Relaxed structures: R-3m RbSmSe2(10-14) on F-43m GaN(110)

1 cell of RbSmSe2(10-14) on 3 of GaN(110), with [1-210] along [001]; the film is strained by +4.8% and +2.2% in the plane and −1.1% along its normal. The learned potential PET-MAD placed the film on the substrate, for up to three pairs of terminations. DFT then relaxed up to 6 Å on each side of the interface, with the rest of the substrate held and the rest of the film rigid, and the same atoms of each slab alone.

The interface (36 Ga, 36 N, 6 Rb, 12 Se and 6 Sm atoms), relaxed in r2SCAN+rVV10:
96
Lattice="0 4.4965 0 -9.5386 0 0 0 0 50.4" pbc="T T F"
N -9.536 3.362 7.526
N -6.356 3.362 7.526
N -3.177 3.362 7.526
Ga -7.947 2.466 7.754
Ga -4.767 2.466 7.754
Ga -1.588 2.466 7.754
Ga -9.537 0.015 9.084
Ga -6.357 0.015 9.084
Ga -3.177 0.015 9.084
N -7.947 1.116 9.124
N -4.768 1.116 9.124
N -1.588 1.116 9.124
Ga -7.948 2.258 10.736
Ga -4.768 2.258 10.736
Ga -1.589 2.258 10.736
N -6.358 3.382 10.708
N -3.179 3.382 10.708
N 0.001 3.382 10.708
Ga -6.359 0 12.302
Ga -3.179 0 12.302
Ga 0 0 12.302
N -7.949 1.124 12.302
N -4.769 1.124 12.302
N -1.59 1.124 12.302
Ga -7.949 2.248 13.891
Ga -4.769 2.248 13.891
Ga -1.59 2.248 13.891
N -6.359 3.372 13.891
N -3.179 3.372 13.891
N 0 3.372 13.891
Ga -6.359 0 15.481
Ga -3.179 0 15.481
Ga 0 0 15.481
N -7.949 1.124 15.481
N -4.769 1.124 15.481
N -1.59 1.124 15.481
Ga -7.949 2.248 17.071
Ga -4.769 2.248 17.071
Ga -1.59 2.248 17.071
N -6.359 3.372 17.071
N -3.179 3.372 17.071
N 0 3.372 17.071
Ga -6.359 0 18.661
Ga -3.179 0 18.661
Ga 0 0 18.661
N -7.949 1.124 18.661
N -4.769 1.124 18.661
N -1.59 1.124 18.661
Ga -1.577 2.249 20.242
Ga -4.78 2.251 20.238
N -3.177 3.358 20.22
Ga -7.948 2.242 20.267
N -9.531 3.376 20.261
N -6.366 3.376 20.257
Ga -3.177 0.015 21.759
N -4.776 1.123 21.806
N -1.577 1.123 21.815
Ga -9.528 0 21.858
Ga -6.366 0.002 21.853
N -7.948 1.135 21.874
N -3.173 3.337 23.332
Ga -4.789 2.259 23.416
Ga -1.565 2.256 23.428
Ga -7.942 2.242 23.507
N -9.523 3.369 23.479
N -6.37 3.372 23.461
Ga -3.181 0.204 24.628
N -4.732 1.137 24.948
Ga -6.284 0.072 25.002
Ga -0.053 0.1 24.991
N -1.621 1.127 24.973
N -7.945 1.106 25.09
Se -5.996 3.775 27.341
Sm -7.896 1.592 27.398
Rb -3.14 1.835 27.389
Se -0.333 3.79 27.487
Se -7.954 1.575 30.371
Sm -0.358 3.838 30.512
Rb -5.125 3.859 30.529
Se -2.339 1.589 30.675
Se -0.396 3.793 33.418
Rb -7.122 1.624 33.606
Sm -2.349 1.63 33.603
Se -4.306 3.956 33.792
Se -2.411 1.545 36.533
Rb -9.137 3.872 36.721
Sm -4.364 3.878 36.718
Se -6.321 1.708 36.907
Se -4.348 3.912 39.596
Sm -6.252 1.67 39.79
Rb -1.576 1.658 39.801
Se -8.234 3.92 39.872
Se -6.377 1.669 42.637
Sm -8.368 3.917 42.592
Se -0.587 1.667 43.027
Rb -3.538 3.915 43.029

The strained slab of R-3m RbSmSe2(10-14) alone (6 Rb, 12 Se and 6 Sm atoms), relaxed in r2SCAN+rVV10:
24
Lattice="0 4.4965 0 -9.5386 0 0 0 0 28.8" pbc="T T F"
Rb -3.038 1.595 6.456
Se -5.919 3.842 6.478
Se -0.23 3.841 6.812
Sm -7.739 1.595 6.877
Se -7.878 1.594 9.654
Sm -0.366 3.843 9.714
Rb -5.044 3.853 9.738
Se -2.31 1.599 9.891
Se -0.315 3.799 12.657
Rb -7.042 1.63 12.845
Sm -2.268 1.636 12.842
Se -4.226 3.962 13.031
Se -2.33 1.551 15.772
Rb -9.057 3.879 15.96
Sm -4.284 3.884 15.957
Se -6.241 1.714 16.146
Se -4.267 3.918 18.835
Sm -6.171 1.676 19.028
Rb -1.496 1.665 19.04
Se -8.153 3.926 19.111
Sm -8.288 3.923 21.831
Se -6.296 1.675 21.875
Se -0.506 1.674 22.266
Rb -3.458 3.921 22.268
